Relaxed structures from a DFT study of interstitial H near the interface of amorphous HfO2 on amorphous InGaZn4O7

They can include metastable forms and reference structures, such as a clean host or a free molecule. Learned potentials proposed many of the starting structures, and made any amorphous part.

A periodic cell (Ga11HHf40In11O157Zn44, charge -1), relaxed in r2SCAN:
264
Lattice="11 0 0 0 11 0 0 0 26.5684" pbc="T T T"
O 4.388 8.625 0.007
O 2.946 6.448 0.585
O 10.94 7.129 0.575
In 1.426 2.572 0.84
O 6.731 8.976 0.919
O 9.684 9.499 0.923
Zn 0.06 10.849 1.026
Zn 7.309 7.125 1.134
O 1.856 10.044 1.172
O 6.146 5.557 1.319
Zn 2.809 8.406 1.253
Zn 5.863 1.82 1.453
O 1.257 4.527 1.465
O 5.16 10.997 1.486
In 7.946 10.511 1.614
Zn 4.366 5.988 1.906
O 10.794 1.614 2.015
Zn 3.297 0.083 2.061
Zn 10.124 7.913 2.22
O 7.737 1.454 2.321
O 2.574 1.859 2.455
Zn 5.498 9.184 2.522
O 5.312 3.276 2.578
O 4.133 7.863 2.663
Ga 9.232 2.371 2.81
O 8.807 4.129 2.755
Zn 6.833 4.402 2.762
O 8.373 7.274 2.806
Zn 1.402 5.2 3.228
O 3.385 5.476 3.581
O 7.018 9.967 3.592
Zn 0.933 1.842 3.703
O 0.051 6.517 3.667
In 3.673 3.22 3.757
O 10.253 9.176 3.932
O 3.972 10.575 3.923
In 8.927 5.746 4.178
Zn 5.764 0.266 4.394
O 1.666 3.531 4.416
Ga 3.624 7.184 4.375
O 9.925 1.859 4.523
O 2.153 8.38 4.574
Zn 8.177 8.749 4.564
O 6.945 4.974 4.662
Ga 0.376 7.941 4.8
Zn 10.146 10.931 4.758
O 1.277 0.328 5.081
O 4.976 2.078 5.06
Ga 2.745 10.062 5.144
O 5.074 7.577 5.351
Zn 6.29 3.428 5.527
O 8.21 7.208 5.731
Zn 0.972 4.644 5.926
O 9.982 4.941 5.854
Zn 9.505 3.058 6.119
O 8.895 10.344 6.119
Zn 6.349 6.293 6.187
O 2.239 5.972 6.426
O 6.075 10.847 6.375
Ga 1.192 1.365 6.65
O 0.001 7.882 6.584
O 7.716 2.425 6.682
Zn 5.34 8.978 6.679
Zn 4.669 1.232 6.786
O 3.4 9.677 6.836
O 0.395 2.975 6.938
Ga 7.746 0.519 6.984
O 5.363 4.536 6.981
In 9.425 6.513 7.341
O 2.846 1.203 7.429
Zn 10.208 9.537 7.428
Zn 3.665 5.252 7.543
O 0.148 0.265 7.703
Zn 1.652 7.315 7.794
O 5.965 7.516 7.903
O 7.879 5.258 8.151
In 6.615 3.55 8.445
Ga 2.615 10.393 8.446
O 5.304 1.874 8.545
Zn 0.682 3.895 8.718
O 10.894 5.703 8.717
H 6.407 9.746 8.684
O 8.147 0.469 8.759
O 9.385 8.357 8.802
O 1.375 9.026 8.769
O 2.628 4.051 8.948
O 3.289 6.806 8.931
Zn 3.35 2.267 9.217
Zn 4.609 8.21 9.229
Ga 0.234 0.928 9.43
Zn 5.785 0.229 9.46
In 6.789 6.355 9.536
O 4.097 10.08 9.603
O 2.042 0.701 9.824
O 10.723 2.612 9.817
In 7.837 9.448 9.849
O 5.342 4.859 10.063
Ga 10.327 5.941 10.447
In 0.03 8.953 10.401
Zn 8.253 1.452 10.455
O 7.36 3.179 10.487
In 3.305 5.426 10.499
O 10.238 10.862 10.487
O 6.112 8.001 10.634
O 8.489 6.168 10.887
O 6.925 0.067 11.091
O 4.044 2.078 11.078
O 0.557 7.11 11.162
Zn 5.568 3.312 11.382
In 3.378 10.946 11.511
Zn 8.447 4.32 11.648
O 8.968 8.922 11.567
O 10.446 4.565 11.704
Zn 10.804 2.642 11.77
O 1.649 9.756 11.965
O 2.281 4.592 12.145
O 3.79 6.857 12.101
Zn 2.166 7.926 12.208
O 9.107 1.647 12.308
Ga 5.28 7.934 12.327
Zn 9.451 10.693 12.287
Zn 2.741 2.649 12.417
Zn 8.363 7.394 12.545
O 4.775 9.681 12.553
Zn 6.395 10.805 12.932
O 1.025 1.81 12.992
Zn 0.568 5.485 13.071
O 5.154 4.01 13.19
O 6.562 7.078 13.357
O 3.777 0.877 13.481
O 8.2 4.147 13.575
Zn 3.506 5.112 13.647
Zn 1.095 10.863 13.7
O 6.569 1.634 13.811
O 1.434 7.135 13.811
Ga 8.29 2.313 13.877
Zn 6.486 5.129 13.941
O 9.597 6.688 13.884
O 10.242 10.003 13.909
Zn 10.791 8.153 14.338
O 7.162 9.63 14.312
O 2.965 3.165 14.407
O 10.937 4.288 14.641
Zn 4.108 10.236 14.612
Hf 4.825 2.228 14.701
O 4.516 8.261 14.868
O 2.191 9.735 14.924
Hf 1.131 2.699 14.996
O 9.342 1.571 15.197
Hf 9.283 5.281 15.334
Hf 8.762 10.351 15.386
O 3.123 5.754 15.454
Hf 2.598 7.719 15.467
Hf 6.505 7.89 15.511
O 0.993 0.875 15.636
O 7.257 5.931 15.574
O 4.787 0.704 16.06
O 5.11 3.768 16.061
O 8.488 8.367 16.106
O 8.196 3.793 16.244
O 0.654 7.964 16.184
O 7.559 0.491 16.559
O 10.253 10.022 16.652
O 1.841 3.32 16.815
Hf 1.319 10.284 16.887
O 5.398 6.57 17.035
Hf 3.398 4.632 17.136
O 9.811 6.041 17.121
O 5.932 9.109 17.06
Hf 8.744 2.098 17.238
O 2.894 8.789 17.247
Hf 6.603 4.747 17.372
Hf 10.094 8.047 17.47
Hf 5.87 0.084 17.689
O 1.964 0.694 18.118
O 10.265 3.531 18.067
Hf 4.494 7.946 18.192
O 10.165 1.05 18.309
O 7.257 2.886 18.348
O 2.976 6.232 18.319
Hf 0.921 2.302 18.52
O 4.903 4.285 18.519
O 0.328 9.398 18.674
O 7.696 5.842 18.754
O 8.749 8.681 18.922
O 7.511 0.306 19.027
O 4.735 9.896 18.987
O 5.098 1.502 19.224
O 2.33 3.8 19.219
Hf 9.583 5.123 19.183
O 0.277 6.83 19.312
Hf 9.374 10.615 19.585
O 5.631 7.419 19.836
Hf 4.198 3.229 20.091
Hf 1.846 5.678 20.077
Hf 7.223 2.007 20.335
Hf 7.666 7.673 20.278
O 8.665 3.653 20.39
Hf 1.077 8.784 20.393
O 0.647 1.989 20.522
O 2.752 7.565 20.632
O 2.408 10.306 20.642
Hf 4.367 10.979 20.582
O 10.96 4.668 20.733
O 9.001 1.14 20.855
O 8.993 6.406 20.94
O 5.902 3.434 21.115
O 10.889 10.351 21.075
O 3.35 1.675 21.218
O 3.56 4.984 21.207
O 8.364 9.524 21.295
O 6.177 0.53 21.439
Hf 10.039 2.755 21.565
Hf 4.697 7.378 21.673
Hf 1.591 0.736 21.891
O 4.749 9.44 21.888
O 6.736 7.962 22.145
O 10.968 7.981 22.068
O 1.402 5.929 22.316
Hf 10.216 5.905 22.478
O 7.84 2.546 22.669
O 5.73 5.889 22.652
Hf 6.656 10.019 22.677
O 1.693 3.176 22.898
Hf 9.936 9.881 22.891
O 10.821 1.15 22.958
Hf 6.527 4.074 22.986
Hf 2.901 4.611 23.121
O 1.552 9.733 23.093
O 10.3 3.954 23.206
O 8.275 5.49 23.447
O 3.581 7.378 23.372
Hf 1.544 7.702 23.478
O 4.604 3.478 23.624
O 8.306 10.896 23.555
O 2.336 0.975 23.85
O 8.87 8.262 23.786
Hf 7.13 7.09 24.101
O 5.73 0.627 24.247
Hf 0.516 2.458 24.498
O 10.949 6.723 24.497
O 6.134 8.923 24.475
Hf 7.746 1.503 24.649
O 2.432 5.688 24.788
O 10.729 9.736 24.834
Hf 4.053 1.89 24.867
Zn 9.128 4.144 24.896
O 7.171 3.578 24.979
O 9.531 2.113 25.111
Hf 1.825 10.422 25.127
O 5.62 6.107 25.247
O 2.081 8.369 25.327
Hf 3.922 7.125 25.425
O 2.386 2.959 25.566
O 10.974 4.117 25.741
Hf 9.841 8.116 25.677
O 3.68 0.049 25.777
O 8.173 7.029 25.933
Hf 5.58 10.198 26.033
O 0.783 0.949 26.064
O 7.319 0.374 26.31
Zn 5.919 4.401 26.283
O 5.093 2.621 26.393
Hf 1.075 5.676 26.369

A periodic cell (Ga11HHf40In11O157Zn44, charge -1), relaxed in r2SCAN:
264
Lattice="11 0 0 0 11 0 0 0 26.5684" pbc="T T T"
O 4.39 8.599 0.137
O 10.946 7.106 0.559
O 2.948 6.463 0.665
In 1.457 2.51 0.848
O 6.766 8.952 0.925
O 9.71 9.483 0.883
Zn 7.34 7.092 1.119
Zn 0.141 10.778 1.056
O 6.169 5.536 1.319
Zn 5.896 1.777 1.439
O 1.867 9.96 1.426
O 1.276 4.472 1.476
Zn 2.863 8.356 1.46
O 5.168 10.962 1.524
In 7.982 10.492 1.603
O 10.847 1.564 2.028
Zn 4.425 6.011 1.982
Zn 3.32 0.05 2.142
Zn 10.153 7.916 2.189
O 7.795 1.43 2.314
O 2.619 1.85 2.471
Zn 5.534 9.12 2.522
O 5.39 3.23 2.579
O 8.892 4.115 2.686
Zn 6.917 4.353 2.702
Ga 9.29 2.351 2.79
O 8.415 7.248 2.781
O 4.222 7.792 2.884
Zn 1.464 5.174 3.22
O 3.447 5.406 3.606
O 0.107 6.509 3.648
O 7.035 9.951 3.589
Zn 0.978 1.833 3.714
In 3.729 3.205 3.743
O 10.25 9.178 3.917
O 3.969 10.585 4.003
In 9.024 5.719 4.127
Zn 5.769 0.222 4.396
O 1.708 3.519 4.435
O 9.955 1.874 4.526
Zn 8.211 8.742 4.53
O 7.075 4.881 4.62
Ga 3.588 7.025 4.635
O 2.175 8.364 4.555
Ga 0.394 7.955 4.77
Zn 10.146 10.938 4.759
O 5.024 2.055 5.032
O 1.257 0.301 5.093
Ga 2.726 10.033 5.17
Zn 6.369 3.354 5.48
O 8.252 7.203 5.676
O 5.04 7.402 5.705
Zn 1.034 4.711 5.903
O 10.03 4.974 5.86
Zn 9.56 3.077 6.116
Zn 6.5 6.149 6.089
O 8.879 10.349 6.11
O 2.386 6.106 6.206
O 5.995 10.835 6.388
Ga 1.17 1.387 6.631
O 0.085 7.928 6.575
O 7.771 2.412 6.718
Zn 4.678 1.309 6.779
O 5.339 4.509 6.848
Zn 5.312 8.973 6.815
Ga 7.685 0.49 6.936
O 0.468 3.041 6.921
O 3.269 9.486 6.886
In 9.44 6.601 7.336
O 2.839 1.138 7.37
Zn 10.255 9.579 7.419
Zn 3.7 5.301 7.473
Zn 1.994 7.682 7.559
O 0 0.405 7.668
O 7.593 5.567 7.974
In 6.568 3.694 8.418
O 6.248 8.371 8.433
O 5.224 2.067 8.488
Ga 2.657 10.494 8.46
O 7.677 0.285 8.748
Zn 0.65 3.921 8.727
O 10.662 5.587 8.722
O 1.341 9.19 8.745
O 3.479 6.856 8.772
O 9.374 8.409 8.762
O 2.604 4.155 8.88
Zn 3.308 2.373 9.216
Ga 0.208 0.973 9.421
O 4.21 10.375 9.545
Zn 5.756 0.608 9.631
In 6.684 6.507 9.612
Zn 4.515 8.402 9.639
O 2.008 0.81 9.808
O 10.663 2.647 9.818
In 7.682 9.368 9.822
O 5.34 4.901 10.015
Zn 8.288 1.375 10.421
O 7.373 3.137 10.397
In 10.949 9.001 10.355
O 10.058 10.932 10.358
In 3.293 5.546 10.456
Ga 10.249 5.957 10.451
H 3.148 8.405 10.731
O 8.399 6.15 10.872
O 6.062 8.014 10.93
O 4.079 2.098 11.03
O 6.909 0.02 11.109
O 0.508 7.141 11.06
Zn 5.574 3.362 11.353
O 8.946 8.911 11.514
In 3.307 10.955 11.519
Zn 8.406 4.293 11.635
O 10.396 4.603 11.722
Zn 10.787 2.691 11.775
O 2.249 4.58 12.035
Zn 2.177 7.985 12.018
O 1.485 9.908 11.978
O 9.098 1.646 12.294
O 3.874 6.642 12.306
Zn 9.429 10.678 12.251
Zn 2.752 2.675 12.386
Zn 8.308 7.414 12.541
Ga 5.166 7.93 12.638
O 4.71 9.743 12.621
O 1.011 1.892 12.998
Zn 0.612 5.506 13.017
Zn 6.388 10.775 12.952
O 5.203 3.956 13.18
O 3.719 0.975 13.449
O 6.597 7.046 13.464
O 8.199 4.128 13.573
Zn 3.531 5.138 13.595
O 1.451 7.228 13.658
Zn 1.036 10.924 13.704
O 6.57 1.596 13.816
Ga 8.283 2.293 13.865
O 9.572 6.703 13.875
O 10.194 10.014 13.888
Zn 6.492 5.107 13.972
Zn 10.788 8.168 14.249
O 7.17 9.598 14.312
O 2.979 3.259 14.389
O 10.973 4.335 14.63
Zn 4.092 10.296 14.602
Hf 4.826 2.255 14.663
O 4.544 8.228 14.74
O 2.196 9.788 14.905
Hf 1.165 2.753 14.987
O 9.316 1.541 15.19
Hf 9.302 5.292 15.326
Hf 2.583 7.743 15.361
Hf 8.753 10.333 15.388
O 3.083 5.786 15.451
Hf 6.533 7.852 15.543
O 0.985 0.921 15.63
O 7.278 5.901 15.631
O 4.782 0.699 16.021
O 5.122 3.785 16.039
O 0.645 7.913 16.094
O 8.484 8.357 16.139
O 8.231 3.782 16.24
O 7.558 0.466 16.58
O 10.284 10.004 16.618
O 1.866 3.347 16.831
Hf 1.337 10.303 16.86
O 5.371 6.552 17.023
O 5.891 9.1 17.035
Hf 3.413 4.671 17.115
O 9.826 6.027 17.129
Hf 8.76 2.085 17.213
O 2.902 8.755 17.168
Hf 6.616 4.712 17.373
Hf 10.137 8.032 17.448
Hf 5.848 0.069 17.67
O 1.973 0.705 18.098
O 10.268 3.516 18.076
Hf 4.463 7.922 18.182
O 10.159 1.025 18.306
O 7.254 2.841 18.325
O 2.99 6.224 18.368
Hf 0.925 2.308 18.52
O 4.9 4.26 18.51
O 0.388 9.362 18.624
O 7.689 5.813 18.751
O 8.792 8.645 18.932
O 7.473 0.246 19.043
O 4.7 9.882 18.964
O 5.095 1.486 19.222
Hf 9.577 5.115 19.186
O 2.311 3.784 19.266
O 0.281 6.813 19.324
Hf 9.349 10.601 19.569
O 5.628 7.42 19.834
Hf 4.191 3.223 20.091
Hf 1.841 5.658 20.108
Hf 7.203 1.974 20.314
Hf 7.662 7.674 20.288
O 8.646 3.626 20.379
Hf 1.067 8.762 20.377
O 0.624 1.981 20.522
O 2.39 10.3 20.589
Hf 4.353 10.958 20.567
O 2.733 7.559 20.666
O 10.937 4.659 20.752
O 8.976 1.111 20.852
O 8.973 6.389 20.95
O 10.868 10.324 21.05
O 5.899 3.399 21.121
O 3.333 1.656 21.196
O 3.587 5 21.213
O 8.342 9.502 21.296
O 6.156 0.508 21.446
Hf 10.006 2.732 21.57
Hf 4.69 7.347 21.673
Hf 1.579 0.712 21.851
O 4.711 9.421 21.893
O 10.953 7.962 22.066
O 6.709 7.96 22.163
O 1.402 5.909 22.331
Hf 10.213 5.881 22.482
O 7.863 2.52 22.682
O 5.752 5.861 22.656
Hf 6.598 10.015 22.712
Hf 9.891 9.848 22.855
O 10.832 1.134 22.952
O 1.734 3.221 22.95
Hf 6.543 4.043 22.985
O 1.606 9.711 23.027
O 10.303 3.922 23.212
Hf 2.951 4.65 23.152
O 3.577 7.271 23.376
O 8.28 5.464 23.458
Hf 1.547 7.693 23.457
O 4.623 3.458 23.638
O 8.284 10.865 23.566
O 2.355 0.97 23.803
O 8.842 8.24 23.782
Hf 7.106 7.058 24.099
O 5.726 0.581 24.244
Hf 0.535 2.45 24.491
O 10.965 6.709 24.486
O 6.065 8.876 24.51
Hf 7.757 1.483 24.663
O 10.76 9.674 24.763
Hf 4.06 1.861 24.862
Zn 9.136 4.121 24.906
O 2.462 5.652 24.867
O 7.177 3.555 24.987
Hf 1.83 10.41 25.031
O 9.542 2.079 25.118
O 5.596 6.096 25.262
O 2.137 8.387 25.287
Hf 3.907 7.14 25.483
O 2.394 2.899 25.587
O 10.984 4.093 25.745
Hf 9.847 8.085 25.651
O 3.663 0.006 25.773
O 8.181 6.992 25.918
O 0.808 0.876 26.06
Hf 5.562 10.164 26.07
O 7.291 0.365 26.325
Zn 5.902 4.381 26.278
O 5.102 2.584 26.388
Hf 1.087 5.638 26.406

A periodic cell (Ga11HHf40In11O157Zn44, charge -1), relaxed in r2SCAN:
264
Lattice="11 0 0 0 11 0 0 0 26.5684" pbc="T T T"
O 4.377 8.605 0.14
O 10.939 7.097 0.546
O 2.94 6.459 0.666
In 1.442 2.499 0.854
O 6.761 8.949 0.91
O 9.705 9.472 0.876
Zn 7.321 7.087 1.094
Zn 0.136 10.768 1.056
O 6.163 5.53 1.311
Zn 5.888 1.775 1.425
O 1.857 9.95 1.432
O 1.267 4.463 1.477
Zn 2.851 8.345 1.47
O 5.16 10.961 1.513
In 7.977 10.491 1.581
O 10.838 1.549 2.026
Zn 4.42 5.998 1.976
Zn 3.312 0.045 2.134
Zn 10.16 7.902 2.171
O 7.778 1.421 2.305
O 2.603 1.834 2.474
Zn 5.515 9.125 2.496
O 5.375 3.233 2.555
O 8.894 4.105 2.635
Zn 6.912 4.341 2.688
Ga 9.279 2.34 2.769
O 8.413 7.222 2.756
O 4.226 7.781 2.877
Zn 1.461 5.171 3.217
O 3.44 5.395 3.596
O 0.099 6.515 3.622
O 7.038 9.935 3.572
Zn 0.959 1.812 3.728
In 3.723 3.193 3.728
O 10.209 9.173 3.918
O 3.975 10.577 3.99
In 9.051 5.674 4.098
Zn 5.782 0.212 4.384
O 1.707 3.507 4.422
Zn 8.173 8.614 4.374
O 9.918 1.861 4.508
O 2.161 8.354 4.497
O 7.109 4.836 4.606
Ga 3.582 7.015 4.625
Ga 0.383 7.96 4.755
Zn 10.066 10.925 4.761
O 5.033 2.041 5.005
O 1.231 0.27 5.09
Ga 2.716 10.012 5.138
Zn 6.369 3.337 5.484
O 8.284 7.173 5.622
O 5.061 7.365 5.673
O 10.066 4.945 5.83
Zn 1.062 4.669 5.906
Zn 9.534 3.058 6.105
Zn 6.535 6.12 6.075
O 2.395 6.114 6.181
O 8.925 10.443 6.24
O 6.004 10.831 6.383
Ga 1.161 1.322 6.647
O 0.102 7.927 6.562
Zn 4.662 1.296 6.741
Zn 5.371 8.958 6.728
O 7.755 2.4 6.774
O 5.344 4.505 6.821
O 3.292 9.441 6.825
O 0.428 2.967 6.875
Ga 7.652 0.49 7.027
In 9.477 6.577 7.291
O 2.844 1.078 7.36
Zn 3.713 5.311 7.45
Zn 10.273 9.569 7.432
Zn 1.991 7.617 7.566
O 0.151 0.305 7.79
O 7.668 5.487 7.872
O 6.393 8.288 8.289
In 6.54 3.672 8.411
Ga 2.702 10.41 8.417
O 5.183 2.038 8.459
Zn 0.624 3.884 8.652
O 2.558 4.172 8.679
O 10.667 5.556 8.699
O 9.415 8.367 8.737
O 1.444 9.091 8.788
O 7.526 0.249 8.865
O 3.442 6.812 8.856
Zn 3.301 2.401 9.136
Zn 4.657 8.21 9.376
Ga 0.355 0.907 9.535
In 6.847 6.483 9.513
O 4.224 10.088 9.483
Zn 5.678 0.526 9.616
O 2.202 0.775 9.859
O 10.843 2.601 9.851
O 5.454 4.988 9.91
In 7.791 9.292 9.854
O 7.347 3.122 10.409
Ga 10.326 5.904 10.449
In 0.03 8.915 10.357
O 10.2 10.856 10.435
Zn 8.189 1.371 10.542
In 3.294 5.273 10.457
O 8.457 6.072 10.837
O 6.145 8.025 10.802
O 3.777 3.093 10.907
O 0.658 7.045 10.992
H 5.11 0.982 11.076
Zn 5.61 3.501 11.356
O 7.438 10.766 11.403
O 9.156 8.677 11.48
In 3.441 10.884 11.473
Zn 8.441 4.236 11.646
O 10.402 4.572 11.737
Zn 10.828 2.675 11.803
O 1.687 9.733 11.901
O 3.821 6.825 12.043
Zn 2.159 7.85 12.098
O 2.145 4.735 12.24
Zn 9.288 10.565 12.215
O 9.143 1.75 12.292
Zn 2.689 2.725 12.421
Zn 8.365 7.291 12.522
Ga 5.256 7.915 12.476
O 4.773 9.688 12.629
O 1.036 1.815 13.03
Zn 6.37 10.817 12.998
Zn 0.514 5.519 13.118
O 5.173 4.057 13.203
O 3.804 1.027 13.293
O 6.602 7.055 13.413
O 8.191 4.168 13.596
Zn 3.491 5.159 13.612
Zn 1.058 10.865 13.622
O 6.587 1.651 13.787
O 1.4 7.239 13.764
Ga 8.314 2.328 13.862
O 9.623 6.664 13.893
O 10.193 10.047 13.855
Zn 6.495 5.124 14.022
Zn 10.746 8.201 14.302
O 2.976 3.202 14.438
O 7.133 9.614 14.369
Hf 4.834 2.276 14.646
Zn 4.103 10.289 14.583
O 10.921 4.282 14.694
O 4.522 8.233 14.799
O 2.198 9.826 14.889
Hf 1.147 2.724 15.018
O 9.309 1.565 15.207
Hf 9.286 5.288 15.374
O 3.089 5.802 15.433
Hf 2.58 7.771 15.392
Hf 8.749 10.375 15.374
Hf 6.513 7.895 15.528
O 7.27 5.944 15.643
O 0.953 0.924 15.688
O 4.775 0.691 15.969
O 5.13 3.787 16.038
O 0.64 8.007 16.147
O 8.501 8.366 16.105
O 8.197 3.8 16.266
O 7.534 0.49 16.566
O 10.238 10.049 16.638
O 1.856 3.359 16.849
Hf 1.305 10.312 16.877
O 5.342 6.54 17.042
Hf 3.409 4.68 17.1
O 5.902 9.098 17.056
Hf 8.737 2.094 17.232
O 9.825 6.051 17.16
O 2.888 8.79 17.196
Hf 6.592 4.732 17.389
Hf 10.094 8.065 17.454
Hf 5.836 0.079 17.664
O 1.958 0.702 18.128
O 10.252 3.532 18.079
Hf 4.449 7.925 18.19
O 10.14 1.051 18.324
O 7.234 2.858 18.343
O 2.961 6.225 18.346
Hf 0.913 2.313 18.524
O 4.875 4.26 18.509
O 0.315 9.406 18.654
O 7.673 5.827 18.766
O 8.743 8.66 18.923
O 7.466 0.263 19.026
O 4.701 9.888 18.963
O 5.073 1.488 19.211
Hf 9.558 5.117 19.2
O 2.292 3.783 19.288
O 0.292 6.853 19.36
Hf 9.347 10.603 19.569
O 5.611 7.42 19.836
Hf 4.171 3.221 20.092
Hf 1.836 5.664 20.108
Hf 7.189 1.975 20.316
Hf 7.643 7.676 20.288
O 8.632 3.632 20.389
Hf 1.045 8.752 20.377
O 0.611 1.985 20.53
O 2.736 7.567 20.648
O 2.376 10.295 20.582
Hf 4.333 10.957 20.562
O 10.926 4.668 20.752
O 8.962 1.111 20.855
O 8.968 6.402 20.951
O 5.883 3.4 21.12
O 10.858 10.328 21.063
O 3.319 1.655 21.201
O 3.585 5.016 21.207
O 8.331 9.505 21.294
O 6.141 0.507 21.437
Hf 9.994 2.729 21.573
Hf 4.672 7.352 21.672
Hf 1.565 0.703 21.848
O 4.693 9.424 21.893
O 10.942 7.973 22.074
O 6.693 7.965 22.16
O 1.395 5.922 22.325
Hf 10.206 5.883 22.479
O 7.846 2.517 22.681
O 5.739 5.865 22.658
Hf 6.576 10.021 22.71
Hf 9.867 9.851 22.851
O 10.82 1.139 22.953
O 1.733 3.245 22.967
Hf 6.533 4.047 22.979
O 1.623 9.712 23.028
O 10.293 3.923 23.211
Hf 2.954 4.67 23.15
O 8.267 5.465 23.447
O 3.561 7.266 23.376
Hf 1.533 7.7 23.462
O 4.616 3.465 23.639
O 8.264 10.867 23.566
O 2.331 0.982 23.803
O 8.824 8.242 23.78
Hf 7.091 7.056 24.092
O 5.709 0.576 24.235
Hf 0.53 2.452 24.489
O 10.951 6.703 24.479
O 6.044 8.871 24.506
Hf 7.744 1.49 24.657
O 10.755 9.663 24.749
Hf 4.042 1.867 24.853
Zn 9.127 4.124 24.904
O 2.454 5.652 24.871
O 7.169 3.562 24.981
Hf 1.821 10.411 25.028
O 9.53 2.079 25.114
O 5.583 6.099 25.263
O 2.125 8.387 25.292
Hf 3.895 7.146 25.486
O 2.384 2.894 25.6
Hf 9.837 8.076 25.64
O 10.972 4.089 25.744
O 3.651 0.009 25.766
O 8.175 6.979 25.906
O 0.793 0.869 26.059
Hf 5.547 10.167 26.059
O 7.277 0.366 26.315
Zn 5.89 4.38 26.27
O 5.098 2.579 26.374
Hf 1.082 5.626 26.407
